Relaxed structures: P41212 Ti5Si4(001) on Pm-3m SrTl(110)

3 cells of Ti5Si4(001) on 6 of SrTl(110), with [100] along [1-11]; the film is strained by +4.6% and −1.4% in the plane and −0.6% along its normal. The learned potential PET-MAD placed the film on the substrate, for up to three pairs of terminations. DFT then relaxed up to 6 Å on each side of the interface, with the rest of the substrate held and the rest of the film rigid, and the same atoms of each slab alone.

The interface (48 Si, 30 Sr, 60 Ti and 30 Tl atoms), relaxed in r2SCAN+rVV10:
168
Lattice="4.033 5.7036 0 -16.1321 11.4071 0 0 0 38.4" pbc="T T F"
Sr -0.002 0.01 6.718
Sr -8.067 5.713 6.718
Sr -4.035 5.713 6.718
Sr -0.001 5.713 6.718
Sr -12.101 11.417 6.718
Sr -8.068 11.417 6.718
Tl -2.019 2.868 6.929
Tl 2.014 2.868 6.929
Tl -10.085 8.572 6.929
Tl -6.052 8.572 6.929
Tl -2.019 8.572 6.929
Tl -10.085 14.275 6.929
Tl -6.047 5.707 9.539
Tl -2.014 5.707 9.539
Tl 2.019 5.707 9.539
Tl -14.113 11.41 9.539
Tl -10.08 11.41 9.539
Tl -6.047 11.41 9.539
Sr -0.002 2.852 9.712
Sr -8.068 8.555 9.712
Sr -4.035 8.555 9.712
Sr -0.002 8.555 9.712
Sr -12.101 14.259 9.712
Sr -8.068 14.259 9.712
Sr 0 0 12.515
Tl -2.017 2.852 12.515
Tl 2.017 2.852 12.515
Sr -8.066 5.704 12.515
Sr -4.033 5.704 12.515
Sr 0 5.704 12.515
Tl -10.083 8.555 12.515
Tl -6.05 8.555 12.515
Tl -2.016 8.555 12.515
Sr -12.099 11.407 12.515
Sr -8.066 11.407 12.515
Tl -10.083 14.259 12.515
Tl -14.162 11.381 15.149
Tl 2.052 5.809 15.242
Sr -12.11 14.249 15.197
Tl -10.042 11.261 15.252
Sr 0.173 2.939 15.397
Sr -3.877 2.96 15.39
Sr -8.381 8.303 15.434
Sr -4.029 8.594 15.358
Sr -8.259 14.151 15.448
Tl -1.848 5.81 15.608
Tl -6.388 11.171 15.647
Tl -5.991 5.737 15.666
Sr -12.177 11.588 17.743
Sr -12.01 16.912 17.871
Tl -6.634 8.014 18.03
Tl -1.637 3.294 18.102
Tl -1.212 9.322 18.228
Tl -10.545 8.332 18.315
Sr 0.732 6.201 18.576
Sr -3.475 6.648 18.744
Sr -4.362 10.644 18.689
Sr -8.62 11.092 18.659
Tl 1.783 2.775 18.962
Tl -9.795 14.448 18.954
Si -0.726 4.419 20.445
Ti -8.548 7.772 20.445
Ti -3.377 3.758 20.513
Si -5.776 8.219 20.511
Ti -14.079 11.488 20.528
Si -11.202 12.03 20.5
Si 3.473 5.266 20.837
Si -1.982 9.02 20.813
Si -7.114 12.834 20.835
Ti -0.55 2 21.22
Ti -11.325 9.617 21.186
Ti -12.037 14.306 21.212
Ti -5.969 5.786 21.319
Ti -6.647 10.463 21.346
Ti -1.31 6.675 21.365
Si 1.054 7.45 21.886
Si -4.345 11.411 21.915
Si -3.548 5.793 22.009
Si -8.908 9.7 21.978
Si -14.28 13.484 22.046
Si -9.687 15.179 21.967
Ti 1.423 4.739 22.371
Ti -3.925 8.551 22.406
Ti -9.233 12.398 22.393
Ti -1.653 4.132 22.802
Ti -7.008 7.993 22.792
Ti -12.388 11.802 22.784
Ti -4.645 3.546 23.216
Ti -9.987 7.449 23.248
Ti -15.377 11.224 23.248
Si -0.248 6.356 23.598
Si -5.616 10.2 23.591
Si -11.009 14.001 23.559
Si 0.265 2.567 23.726
Si -5.104 6.375 23.734
Si -10.481 10.189 23.694
Ti -1.998 1.692 24.279
Ti -7.367 5.501 24.275
Ti -12.741 9.308 24.293
Ti -2.642 6.416 24.35
Ti -8.022 10.228 24.352
Ti -13.4 14.034 24.371
Si 2.791 5.06 24.849
Si -7.952 12.668 24.849
Si -2.583 8.858 24.86
Si -2.816 3.946 25.07
Si -8.169 7.761 25.072
Si -13.549 11.565 25.071
Ti 0.019 4.5 25.428
Ti -5.347 8.326 25.424
Ti -10.721 12.134 25.4
Ti -0.424 7.609 25.821
Ti -5.802 11.411 25.821
Ti -11.179 15.213 25.821
Ti 0.427 1.177 26.214
Ti -4.95 4.98 26.214
Ti -10.327 8.782 26.214
Si 1.696 6.351 26.584
Si -3.681 10.154 26.584
Si -9.059 13.956 26.584
Si -2.128 5.543 26.787
Si -7.505 9.345 26.787
Si -12.883 13.148 26.787
Ti 2.555 4.059 27.266
Ti -2.822 7.862 27.266
Ti -8.2 11.664 27.266
Ti -2.201 3.054 27.361
Ti -7.579 6.857 27.361
Ti -12.956 10.659 27.361
Si 0.221 3.159 27.882
Si -5.157 6.961 27.882
Si -10.534 10.764 27.882
Si -0.625 8.824 28.084
Si -6.002 12.626 28.084
Si -11.38 16.428 28.084
Ti -0.144 6.019 28.424
Ti -5.522 9.822 28.424
Ti -10.899 13.624 28.424
Ti -1.162 0.897 28.852
Ti -6.539 4.699 28.852
Ti -11.917 8.502 28.852
Ti -3.472 5.329 29.299
Ti -8.85 9.131 29.299
Ti -14.227 12.934 29.299
Si 1.544 4.268 29.567
Si -3.833 8.07 29.567
Si -9.211 11.872 29.567
Si -3.052 2.503 29.729
Si -8.43 6.306 29.729
Si -13.807 10.108 29.729
Ti -0.778 3.464 30.287
Ti -6.155 7.266 30.287
Ti -11.532 11.068 30.287
Ti -1.495 8.254 30.444
Ti -6.872 12.056 30.444
Ti -12.25 15.858 30.444
Si -1.392 5.805 30.937
Si -6.77 9.607 30.937
Si -12.147 13.41 30.937
Si -0.122 1.203 31.248
Si -5.5 5.006 31.248
Ti 1.237 6.137 31.155
Si -10.877 8.808 31.248
Ti -4.141 9.939 31.155
Ti -9.518 13.742 31.155
Ti 1.697 2.995 31.714
Ti -3.68 6.798 31.714
Ti -9.058 10.6 31.714

The strained slab of P41212 Ti5Si4(001) alone (48 Si and 60 Ti atoms), relaxed in r2SCAN+rVV10:
108
Lattice="4.033 5.7036 0 -16.1321 11.4071 0 0 0 25.6" pbc="T T F"
Si -0.706 4.373 7.077
Si -6.083 8.176 7.077
Si -11.461 11.978 7.077
Ti -3.283 3.897 7.24
Ti -8.66 7.699 7.24
Ti -14.037 11.501 7.24
Si 3.61 5.27 7.548
Si -1.768 9.073 7.548
Si -7.145 12.875 7.548
Ti -0.589 2.023 8.018
Ti -5.966 5.826 8.018
Ti -1.288 6.654 7.953
Ti -11.344 9.628 8.018
Ti -6.666 10.457 7.953
Ti -12.043 14.259 7.953
Si 1.032 7.561 8.655
Si -4.346 11.364 8.655
Si -9.723 15.166 8.655
Si -3.541 5.883 8.754
Si -8.919 9.685 8.754
Si -14.296 13.487 8.754
Ti 1.415 4.763 8.999
Ti -3.963 8.566 8.999
Ti -9.34 12.368 8.999
Ti -1.661 4.179 9.536
Ti -7.038 7.981 9.536
Ti -12.415 11.784 9.536
Ti -4.617 3.646 10.014
Ti -9.994 7.449 10.014
Ti -15.372 11.251 10.014
Si -0.264 6.389 10.283
Si -5.641 10.192 10.283
Si -11.019 13.994 10.283
Si 0.264 2.598 10.453
Si -5.113 6.4 10.453
Si -10.49 10.203 10.453
Ti -2.003 1.714 11.019
Ti -7.38 5.516 11.019
Ti -12.758 9.319 11.019
Ti -2.649 6.435 11.099
Ti -8.026 10.238 11.099
Ti -13.404 14.04 11.099
Si 2.77 5.071 11.566
Si -2.607 8.873 11.566
Si -7.984 12.676 11.566
Si -2.8 3.969 11.81
Si -8.177 7.771 11.81
Si -13.554 11.574 11.81
Ti 0.012 4.533 12.151
Ti -5.366 8.335 12.151
Ti -10.743 12.138 12.151
Ti -0.436 7.62 12.55
Ti -5.813 11.422 12.55
Ti -11.19 15.224 12.55
Ti 0.416 1.188 12.943
Ti -4.961 4.99 12.943
Ti -10.339 8.793 12.943
Si 1.685 6.362 13.313
Si -3.692 10.165 13.313
Si -9.07 13.967 13.313
Si -2.139 5.554 13.515
Si -7.517 9.356 13.515
Si -12.894 13.159 13.515
Ti 2.544 4.07 13.994
Ti -2.834 7.873 13.994
Ti -8.211 11.675 13.994
Ti -2.213 3.065 14.09
Ti -7.59 6.867 14.09
Ti -12.967 10.67 14.09
Si 0.21 3.17 14.611
Si -5.168 6.972 14.611
Si -10.545 10.774 14.611
Si -0.636 8.835 14.812
Si -6.014 12.637 14.812
Si -11.391 16.439 14.812
Ti -0.156 6.03 15.153
Ti -5.533 9.832 15.153
Ti -10.911 13.635 15.153
Ti -1.173 0.908 15.581
Ti -6.551 4.71 15.581
Ti -11.928 8.513 15.581
Ti -3.483 5.34 16.027
Ti -8.861 9.142 16.027
Ti -14.238 12.945 16.027
Si 1.533 4.279 16.295
Si -3.845 8.081 16.295
Si -9.222 11.883 16.295
Si -3.063 2.514 16.458
Si -8.441 6.317 16.458
Si -13.818 10.119 16.458
Ti -0.789 3.474 17.015
Ti -6.167 7.277 17.015
Ti -11.544 11.079 17.015
Ti -1.506 8.264 17.172
Ti -6.884 12.067 17.172
Ti -12.261 15.869 17.172
Si -1.404 5.816 17.665
Si -6.781 9.618 17.665
Si -12.158 13.421 17.665
Ti 1.225 6.148 17.884
Ti -4.152 9.95 17.884
Ti -9.529 13.753 17.884
Si -0.133 1.214 17.977
Si -5.511 5.017 17.977
Si -10.888 8.819 17.977
Ti 1.686 3.006 18.442
Ti -3.692 6.809 18.442
Ti -9.069 10.611 18.442

The interface (48 Si, 30 Sr, 60 Ti and 30 Tl atoms), relaxed in r2SCAN+rVV10:
168
Lattice="4.033 5.7036 0 -16.1321 11.4071 0 0 0 38.4" pbc="T T F"
Sr -0.002 0.01 6.814
Sr -8.067 5.713 6.814
Sr -4.035 5.713 6.814
Sr -0.001 5.713 6.814
Sr -12.101 11.417 6.814
Sr -8.068 11.417 6.814
Tl -2.019 2.868 7.025
Tl 2.014 2.868 7.025
Tl -10.085 8.572 7.025
Tl -6.052 8.572 7.025
Tl -2.019 8.572 7.025
Tl -10.085 14.275 7.025
Tl -6.047 5.707 9.635
Tl -2.014 5.707 9.635
Tl 2.019 5.707 9.635
Tl -14.113 11.41 9.635
Tl -10.08 11.41 9.635
Tl -6.047 11.41 9.635
Sr -0.002 2.852 9.807
Sr -8.068 8.555 9.807
Sr -4.035 8.555 9.807
Sr -0.002 8.555 9.807
Sr -12.101 14.259 9.807
Sr -8.068 14.259 9.807
Sr 0 0 12.611
Tl -2.017 2.852 12.611
Tl 2.017 2.852 12.611
Sr -8.066 5.704 12.611
Sr -4.033 5.704 12.611
Sr 0 5.704 12.611
Tl -10.083 8.555 12.611
Tl -6.05 8.555 12.611
Tl -2.016 8.555 12.611
Sr -12.099 11.407 12.611
Sr -8.066 11.407 12.611
Tl -10.083 14.259 12.611
Sr -3.993 8.595 15.319
Tl -14.077 11.209 15.326
Tl -10.216 11.394 15.322
Sr -12.224 14.133 15.345
Sr -7.904 8.735 15.447
Sr -3.97 2.97 15.468
Tl -1.725 5.729 15.473
Sr -8.023 14.217 15.458
Sr -0.131 2.589 15.628
Tl 1.737 5.504 15.634
Tl -6.284 5.806 15.643
Tl -5.742 11.549 15.648
Sr -3.868 6.168 17.953
Sr -8.351 11.524 17.997
Tl -1.875 8.964 18.113
Sr -11.92 16.395 18.144
Tl -9.759 8.221 18.197
Sr -12.219 11.394 18.198
Tl 1.472 2.921 18.512
Tl -1.714 3.649 18.549
Tl -6.686 7.813 18.636
Sr 0.301 6.452 18.994
Sr -4.884 10.574 19.054
Tl -10.315 13.925 19.681
Ti -0.487 1.443 20.274
Ti -5.865 5.062 20.305
Ti -11.372 8.794 20.328
Si -3.013 8.447 20.706
Si 2.431 4.789 20.761
Ti -8.214 9.405 20.802
Ti -2.759 5.627 20.939
Si -8.411 12.211 20.907
Ti -13.43 13.296 20.863
Si -2.271 3.01 21.223
Si -7.641 6.805 21.235
Si -13.028 10.673 21.17
Ti 0.113 3.81 21.592
Ti -5.283 7.59 21.557
Ti -10.723 11.396 21.635
Ti -6.049 12.396 21.741
Ti -0.663 8.609 21.764
Ti -11.377 16.198 21.762
Si -0.716 6.133 22.302
Si -6.154 9.919 22.268
Si -11.484 13.74 22.398
Si 0.78 1.549 22.46
Si -4.67 5.336 22.498
Si -10.055 9.127 22.472
Ti -3.356 10.438 22.749
Ti 2.059 6.686 22.799
Ti -8.72 14.279 22.818
Ti 2.503 3.595 23.16
Ti -2.89 7.369 23.167
Ti -8.294 11.134 23.212
Ti -2.451 4.342 23.631
Ti -7.829 8.136 23.621
Ti -13.187 11.948 23.644
Si -5.021 8.612 23.941
Si 0.377 4.827 23.967
Si -10.377 12.423 23.998
Si -5.266 3.729 24.169
Si -10.631 7.518 24.169
Si -16.001 11.35 24.165
Ti -0.504 7.115 24.685
Ti -5.89 10.893 24.675
Ti -11.262 14.731 24.713
Ti 0.205 2.43 24.764
Ti -5.186 6.221 24.791
Ti -10.559 10.017 24.776
Si -2.22 2.312 25.271
Si -7.609 6.104 25.265
Si -12.976 9.918 25.28
Si -2.738 6.192 25.46
Si -8.116 9.966 25.474
Si -13.493 13.8 25.46
Ti 2.218 5.179 25.848
Ti -3.159 8.981 25.848
Ti -8.537 12.784 25.848
Ti -0.839 4.587 26.242
Ti -6.216 8.389 26.242
Ti -11.594 12.192 26.242
Ti -3.9 3.984 26.623
Ti -9.277 7.786 26.623
Ti -14.655 11.589 26.623
Si 0.526 6.837 26.98
Si -4.851 10.639 26.98
Si -10.228 14.442 26.98
Si 1.06 2.966 27.192
Si -4.317 6.769 27.192
Si -9.695 10.571 27.192
Ti -1.219 2.123 27.69
Ti -6.596 5.925 27.69
Ti -11.973 9.728 27.69
Ti -1.86 6.864 27.76
Ti -7.237 10.666 27.76
Ti -12.614 14.468 27.76
Si 3.581 5.488 28.318
Si -1.797 9.29 28.318
Si -7.174 13.093 28.318
Si -2.07 4.351 28.484
Si -7.447 8.153 28.484
Si -12.825 11.956 28.484
Ti 0.794 5.001 28.791
Ti -4.583 8.803 28.791
Ti -9.961 12.605 28.791
Ti 0.341 8.025 29.225
Ti -5.036 11.827 29.225
Ti -10.414 15.63 29.225
Ti -4.155 5.408 29.748
Ti -9.533 9.21 29.748
Ti -14.91 13.012 29.748
Si -1.483 1.099 30.027
Si -6.86 4.901 30.027
Si -12.238 8.704 30.027
Si -1.408 5.979 30.11
Si -6.785 9.781 30.11
Si -12.163 13.584 30.11
Ti -2.082 8.294 30.735
Ti -7.46 12.096 30.735
Ti -12.837 15.899 30.735
Ti -1.478 3.481 30.799
Ti -6.855 7.284 30.799
Ti -12.232 11.086 30.799
Si 0.952 3.805 31.218
Si -4.425 7.608 31.218
Si -9.802 11.41 31.218
Ti 0.604 6.356 31.52
Ti -4.773 10.158 31.52
Ti -10.151 13.961 31.52
Si -3.84 3.249 31.629
Si -9.217 7.051 31.629
Si -14.594 10.854 31.629

The strained slab of P41212 Ti5Si4(001) alone (48 Si and 60 Ti atoms), relaxed in r2SCAN+rVV10:
108
Lattice="4.033 5.7036 0 -16.1321 11.4071 0 0 0 25.6" pbc="T T F"
Ti -0.558 1.245 7.136
Ti -5.935 5.047 7.136
Ti -11.313 8.85 7.136
Si 2.41 4.66 7.577
Si -2.967 8.462 7.577
Si -8.344 12.264 7.577
Ti -2.786 5.691 7.744
Ti -8.163 9.493 7.744
Ti -13.541 13.296 7.744
Si -2.228 3.106 7.89
Si -7.605 6.909 7.89
Si -12.983 10.712 7.89
Ti 0.139 3.827 8.42
Ti -5.238 7.629 8.42
Ti -10.616 11.432 8.42
Ti -0.594 8.596 8.563
Ti -5.971 12.398 8.563
Ti -11.349 16.2 8.563
Si -0.738 6.13 9.142
Si -6.116 9.932 9.142
Si -11.493 13.735 9.142
Si 0.696 1.539 9.291
Si -4.682 5.342 9.291
Si -10.059 9.144 9.29
Ti 2.049 6.689 9.538
Ti -3.329 10.491 9.537
Ti -8.706 14.293 9.538
Ti 2.481 3.565 10.001
Ti -2.896 7.368 10.001
Ti -8.273 11.17 10.001
Ti -2.464 4.355 10.447
Ti -7.841 8.157 10.447
Ti -13.219 11.959 10.447
Si 0.37 4.827 10.787
Si -5.008 8.63 10.787
Si -10.385 12.432 10.787
Si -5.263 3.737 10.979
Si -10.64 7.539 10.979
Si -16.018 11.342 10.979
Ti -0.52 7.12 11.505
Ti -5.897 10.923 11.505
Ti -11.274 14.725 11.505
Ti 0.187 2.428 11.598
Ti -5.191 6.23 11.598
Ti -10.568 10.032 11.598
Si -2.234 2.318 12.081
Si -7.611 6.12 12.081
Si -12.989 9.923 12.081
Si -2.747 6.191 12.284
Si -8.124 9.993 12.284
Si -13.502 13.796 12.284
Ti 2.212 5.187 12.662
Ti -3.165 8.989 12.662
Ti -8.542 12.792 12.662
Ti -0.845 4.595 13.056
Ti -6.222 8.398 13.056
Ti -11.6 12.2 13.056
Ti -3.905 3.992 13.438
Ti -9.283 7.795 13.438
Ti -14.66 11.597 13.438
Si 0.521 6.845 13.794
Si -4.857 10.648 13.794
Si -10.234 14.45 13.794
Si 1.054 2.974 14.006
Si -4.323 6.777 14.006
Si -9.7 10.579 14.006
Ti -1.224 2.131 14.504
Ti -6.602 5.934 14.504
Ti -11.979 9.736 14.504
Ti -1.865 6.872 14.574
Ti -7.243 10.674 14.574
Ti -12.62 14.476 14.574
Si 3.575 5.496 15.132
Si -1.802 9.299 15.132
Si -7.18 13.101 15.132
Si -2.075 4.359 15.298
Si -7.453 8.162 15.298
Si -12.83 11.964 15.298
Ti 0.788 5.009 15.605
Ti -4.589 8.811 15.605
Ti -9.966 12.613 15.605
Ti 0.335 8.033 16.039
Ti -5.042 11.835 16.039
Ti -10.419 15.638 16.039
Ti -4.161 5.416 16.562
Ti -9.538 9.218 16.562
Ti -14.915 13.021 16.562
Si -1.489 1.107 16.841
Si -6.866 4.91 16.841
Si -12.243 8.712 16.841
Si -1.414 5.987 16.924
Si -6.791 9.79 16.924
Si -12.168 13.592 16.924
Ti -2.088 8.302 17.549
Ti -7.465 12.104 17.549
Ti -12.843 15.907 17.549
Ti -1.483 3.49 17.613
Ti -6.861 7.292 17.613
Ti -12.238 11.094 17.613
Si 0.947 3.813 18.032
Si -4.431 7.616 18.032
Si -9.808 11.418 18.032
Ti 0.598 6.364 18.334
Ti -4.779 10.166 18.334
Ti -10.156 13.969 18.334
Si -3.845 3.257 18.443
Si -9.223 7.059 18.443
Si -14.6 10.862 18.443

The interface (48 Si, 30 Sr, 60 Ti and 30 Tl atoms), relaxed in r2SCAN+rVV10:
168
Lattice="4.033 5.7036 0 -16.1321 11.4071 0 0 0 38.4" pbc="T T F"
Sr -0.002 0.01 6.769
Sr -8.067 5.713 6.769
Sr -4.035 5.713 6.769
Sr -0.001 5.713 6.769
Sr -12.101 11.417 6.769
Sr -8.068 11.417 6.769
Tl -2.019 2.868 6.981
Tl 2.014 2.868 6.981
Tl -10.085 8.572 6.981
Tl -6.052 8.572 6.981
Tl -2.019 8.572 6.981
Tl -10.085 14.275 6.981
Tl -6.047 5.707 9.591
Tl -2.014 5.707 9.591
Tl 2.019 5.707 9.591
Tl -14.113 11.41 9.591
Tl -10.08 11.41 9.591
Tl -6.047 11.41 9.591
Sr -0.002 2.852 9.763
Sr -8.068 8.555 9.763
Sr -4.035 8.555 9.763
Sr -0.002 8.555 9.763
Sr -12.101 14.259 9.763
Sr -8.068 14.259 9.763
Sr 0 0 12.566
Tl -2.017 2.852 12.566
Tl 2.017 2.852 12.566
Sr -8.066 5.704 12.566
Sr -4.033 5.704 12.566
Sr 0 5.704 12.566
Tl -10.083 8.555 12.566
Tl -6.05 8.555 12.566
Tl -2.016 8.555 12.566
Sr -12.099 11.407 12.566
Sr -8.066 11.407 12.566
Tl -10.083 14.259 12.566
Sr -8.042 8.614 15.191
Tl -6.014 11.469 15.197
Tl -10.09 11.557 15.325
Sr -0.052 2.753 15.39
Tl -6.045 5.583 15.353
Sr -11.934 14.469 15.408
Tl -2.24 5.59 15.455
Sr -0.124 8.383 15.482
Sr -11.935 8.662 15.521
Tl -13.906 11.611 15.511
Sr -4.185 8.505 15.607
Tl 1.911 5.652 15.881
Sr -7.937 11.175 17.89
Sr -8.203 6.254 17.976
Tl 2.249 3.396 18.061
Tl -2.369 7.663 18.217
Tl -9.877 14.854 18.19
Tl -2.732 2.045 18.434
Sr -0.877 4.733 18.524
Sr -11.801 11.867 18.524
Sr -15.801 11.866 18.749
Sr -4.79 4.755 18.816
Tl -5.878 8.256 19.082
Tl -10.476 8.388 19.302
Si -3.821 9.765 20.044
Si 1.484 5.657 20.106
Si -9.284 13.053 20.078
Ti 1.843 3.063 20.759
Ti -3.473 7 20.771
Ti -0.58 7.3 20.792
Ti -9.117 10.596 20.824
Ti -6.021 11.112 20.807
Ti -11.359 14.784 20.774
Ti -1.546 2.116 21.425
Ti -6.889 6.075 21.439
Ti -12.351 9.64 21.422
Si -1.871 5.163 21.506
Si -7.284 8.947 21.472
Si -12.64 12.673 21.495
Si 3.081 5.187 21.763
Si -2.29 9.098 21.766
Si -7.765 12.746 21.903
Ti -4.05 4.182 22.277
Ti -9.48 7.953 22.259
Ti -4.836 8.949 22.337
Ti -14.833 11.744 22.267
Ti 0.538 5.113 22.39
Ti -10.253 12.676 22.43
Si 0.465 2.663 22.925
Si -4.879 6.51 22.934
Si -10.368 10.233 22.994
Si 0.595 7.581 23.073
Si -4.782 11.387 23.07
Si -10.203 15.152 23.071
Ti -2.16 7.042 23.433
Ti -12.94 14.579 23.437
Ti -7.574 10.772 23.487
Ti -1.705 3.896 23.808
Ti -7.079 7.699 23.812
Ti -12.498 11.468 23.822
Ti -6.613 4.679 24.233
Ti 2.784 6.548 24.229
Ti -8.001 14.132 24.26
Si -3.814 5.181 24.62
Si -9.207 8.945 24.626
Si -14.589 12.765 24.619
Si -0.039 5.978 24.8
Si -5.409 9.773 24.788
Si -10.807 13.565 24.813
Ti 0.665 3.65 25.331
Ti -4.714 7.457 25.342
Ti -10.096 11.239 25.345
Ti 0.035 8.467 25.38
Ti -5.346 12.247 25.389
Ti -10.724 16.055 25.383
Si 2.986 4.541 25.922
Si -2.392 8.343 25.922
Si -7.769 12.146 25.922
Si -1.554 2.698 26.109
Si -6.931 6.501 26.109
Si -12.309 10.303 26.109
Ti -1.986 5.514 26.484
Ti -7.363 9.317 26.484
Ti -12.741 13.119 26.484
Ti 0.339 1.123 26.872
Ti -5.039 4.926 26.872
Ti -10.416 8.728 26.872
Ti 1.298 6.211 27.265
Ti -4.08 10.014 27.265
Ti -9.457 13.816 27.265
Si 1.692 3.389 27.631
Si -3.686 7.192 27.631
Si -9.063 10.994 27.631
Si -3.151 3.287 27.797
Si -8.528 7.09 27.797
Si -13.906 10.892 27.797
Ti -1.404 8.15 28.342
Ti -6.781 11.953 28.342
Ti -12.158 15.755 28.342
Ti -0.685 3.377 28.431
Ti -6.062 7.18 28.431
Ti -11.44 10.982 28.431
Si -0.628 5.816 28.967
Si -6.005 9.619 28.967
Si -11.383 13.421 28.967
Si -0.892 0.886 29.132
Si -6.269 4.688 29.132
Si -11.646 8.49 29.132
Ti -3.393 5.312 29.372
Ti -8.771 9.114 29.372
Ti -14.148 12.916 29.372
Ti 1.499 4.598 29.926
Ti -3.878 8.401 29.926
Ti -9.255 12.203 29.926
Ti 0.991 7.665 30.173
Ti -4.387 11.467 30.173
Ti -9.764 15.269 30.173
Si -1.753 7.063 30.722
Si -7.13 10.865 30.722
Si -12.508 14.668 30.722
Si -0.095 2.456 30.82
Si -5.472 6.258 30.82
Si -10.85 10.06 30.82
Ti -0.969 4.727 31.297
Ti -6.346 8.529 31.297
Ti -11.723 12.331 31.297
Ti 3.76 5.651 31.37
Ti -1.618 9.453 31.37
Ti -6.995 13.256 31.37
Si -3.276 4.062 31.668
Si -8.653 7.864 31.668
Si -14.031 11.666 31.668

The strained slab of P41212 Ti5Si4(001) alone (48 Si and 60 Ti atoms), relaxed in r2SCAN+rVV10:
108
Lattice="4.033 5.7036 0 -16.1321 11.4071 0 0 0 25.6" pbc="T T F"
Si 1.482 5.605 7.014
Si -3.895 9.407 7.014
Si -9.273 13.209 7.013
Ti 1.856 3.102 7.688
Ti -3.521 6.905 7.688
Ti -0.542 7.251 7.741
Ti -8.899 10.707 7.688
Ti -5.919 11.053 7.741
Ti -11.296 14.856 7.741
Ti -1.613 2.054 8.43
Si -1.835 5.114 8.372
Ti -6.99 5.857 8.43
Si -7.213 8.917 8.372
Ti -12.367 9.659 8.43
Si -12.59 12.719 8.372
Si 3.08 5.184 8.708
Si -2.297 8.986 8.709
Si -7.674 12.788 8.708
Ti -4.042 4.144 9.198
Ti -9.419 7.947 9.198
Ti -14.797 11.749 9.198
Ti 0.571 5.093 9.385
Ti -4.807 8.895 9.385
Ti -10.184 12.697 9.385
Si 0.471 2.642 9.834
Si -4.907 6.445 9.834
Si -10.284 10.247 9.834
Si 0.553 7.559 10.036
Si -4.824 11.361 10.036
Si -10.202 15.164 10.036
Ti -2.179 6.992 10.393
Ti -7.556 10.794 10.393
Ti -12.934 14.597 10.393
Ti -1.705 3.859 10.729
Ti -7.082 7.661 10.729
Ti -12.46 11.464 10.729
Ti 2.785 6.531 11.174
Ti -2.592 10.333 11.174
Ti -7.969 14.136 11.174
Si -3.815 5.143 11.545
Si -9.193 8.946 11.545
Si -14.57 12.748 11.545
Si -0.043 5.957 11.762
Si -5.42 9.759 11.762
Si -10.797 13.562 11.762
Ti 0.673 3.631 12.256
Ti -4.705 7.434 12.256
Ti 0.029 8.448 12.329
Ti -10.082 11.236 12.256
Ti -5.348 12.251 12.329
Ti -10.726 16.053 12.329
Si 2.986 4.53 12.854
Si -2.391 8.333 12.854
Si -7.768 12.135 12.854
Si -1.553 2.688 13.041
Si -6.93 6.49 13.041
Si -12.308 10.293 13.041
Ti -1.985 5.504 13.416
Ti -7.363 9.306 13.416
Ti -12.74 13.109 13.416
Ti 0.339 1.113 13.804
Ti -5.038 4.915 13.804
Ti -10.415 8.717 13.804
Ti 1.298 6.201 14.198
Ti -4.079 10.003 14.198
Ti -9.456 13.806 14.198
Si 1.692 3.379 14.563
Si -3.685 7.181 14.563
Si -9.062 10.983 14.563
Si -3.15 3.277 14.729
Si -8.528 7.079 14.729
Si -13.905 10.882 14.729
Ti -1.403 8.14 15.275
Ti -6.78 11.942 15.275
Ti -12.158 15.744 15.275
Ti -0.684 3.367 15.363
Ti -6.062 7.169 15.363
Ti -11.439 10.972 15.363
Si -0.627 5.806 15.899
Si -6.004 9.608 15.899
Si -11.382 13.41 15.899
Si -0.891 0.875 16.064
Si -6.268 4.677 16.064
Si -11.646 8.48 16.064
Ti -3.393 5.301 16.304
Ti -8.77 9.104 16.304
Ti -14.147 12.906 16.304
Ti 1.5 4.588 16.858
Ti -3.877 8.39 16.858
Ti -9.255 12.192 16.858
Ti 0.991 7.654 17.106
Ti -4.386 11.456 17.106
Ti -9.763 15.259 17.106
Si -1.752 7.052 17.654
Si -7.129 10.855 17.654
Si -12.507 14.657 17.654
Si -0.094 2.445 17.752
Si -5.471 6.247 17.752
Si -10.849 10.05 17.752
Ti -0.968 4.716 18.229
Ti -6.345 8.518 18.229
Ti -11.723 12.321 18.229
Ti 3.761 5.64 18.303
Ti -1.617 9.443 18.303
Ti -6.994 13.245 18.303
Si -3.275 4.051 18.601
Si -8.652 7.853 18.601
Si -14.03 11.656 18.601
